Relaxed structures: Fm-3m TiN(100) on I-42d CuBSe2(110)

8 cells of TiN(100) on 2 of CuBSe2(110), with [01-1] along [1-11]; the film is strained by +1.8% and −1.5% in the plane and +0.1% along its normal. The learned potential PET-MAD placed the film on the substrate, for up to three pairs of terminations. DFT then relaxed up to 6 Å on each side of the interface, with the rest of the substrate held and the rest of the film rigid, and the same atoms of each slab alone.

The strained slab of Fm-3m TiN(100) alone (48 N and 48 Ti atoms), relaxed in r2SCAN+rVV10:
96
Lattice="6.0952 0 0 3.0293 11.7986 0 0 0 24" pbc="T T F"
N 2.795 2.21 6.683
N 5.842 2.21 6.683
N 2.79 5.16 6.683
N 5.837 5.16 6.683
N 2.785 8.11 6.683
N 5.833 8.11 6.683
N 5.828 11.059 6.683
N 8.876 11.059 6.683
Ti 1.272 0.735 6.853
Ti 4.32 0.736 6.853
Ti 1.268 3.685 6.853
Ti 4.316 3.685 6.853
Ti 4.311 6.635 6.853
Ti 7.359 6.635 6.853
Ti 4.307 9.584 6.853
Ti 7.355 9.584 6.853
N 1.273 0.736 8.825
N 4.321 0.736 8.825
N 1.268 3.685 8.825
N 4.316 3.685 8.825
N 4.311 6.635 8.825
N 7.359 6.635 8.825
N 4.307 9.585 8.825
N 7.354 9.585 8.825
Ti 2.794 2.21 8.857
Ti 5.842 2.211 8.857
Ti 2.79 5.16 8.857
Ti 5.838 5.16 8.857
Ti 2.785 8.11 8.857
Ti 5.833 8.11 8.857
Ti 5.828 11.059 8.857
Ti 8.876 11.059 8.857
Ti 1.273 0.736 10.915
Ti 4.32 0.736 10.915
Ti 1.268 3.685 10.915
Ti 4.316 3.686 10.915
Ti 4.311 6.636 10.915
Ti 7.359 6.635 10.915
Ti 4.307 9.585 10.915
Ti 7.354 9.585 10.915
N 2.795 2.211 10.971
N 5.842 2.21 10.971
N 2.79 5.16 10.971
N 5.838 5.16 10.971
N 2.785 8.11 10.971
N 5.833 8.11 10.971
N 5.828 11.059 10.971
N 8.876 11.059 10.971
N 1.274 0.735 13.043
N 4.322 0.735 13.043
N 1.27 3.685 13.043
N 4.317 3.685 13.043
N 4.313 6.635 13.043
N 7.36 6.635 13.043
N 4.308 9.584 13.043
N 7.356 9.584 13.043
Ti 2.793 2.211 13.072
Ti 5.841 2.211 13.072
Ti 2.789 5.161 13.072
Ti 5.836 5.161 13.072
Ti 2.784 8.111 13.072
Ti 5.832 8.111 13.072
Ti 5.827 11.06 13.072
Ti 8.875 11.06 13.072
Ti 1.273 0.735 15.151
Ti 4.32 0.735 15.151
N 2.796 2.21 15.171
N 5.844 2.21 15.171
Ti 1.268 3.685 15.151
Ti 4.316 3.685 15.151
N 2.792 5.16 15.171
N 5.839 5.16 15.171
Ti 4.311 6.634 15.151
Ti 7.359 6.634 15.151
N 2.787 8.109 15.171
N 5.835 8.109 15.171
Ti 4.306 9.584 15.151
Ti 7.354 9.584 15.151
N 5.83 11.059 15.171
N 8.878 11.059 15.171
Ti 2.796 2.209 17.15
Ti 5.844 2.209 17.15
Ti 2.792 5.159 17.15
Ti 5.839 5.159 17.15
Ti 2.787 8.108 17.15
Ti 5.835 8.108 17.15
Ti 5.83 11.058 17.15
Ti 8.878 11.058 17.15
N 1.276 0.736 17.329
N 4.324 0.736 17.329
N 1.272 3.686 17.329
N 4.319 3.686 17.329
N 4.315 6.636 17.329
N 7.362 6.636 17.329
N 4.31 9.585 17.329
N 7.358 9.585 17.329
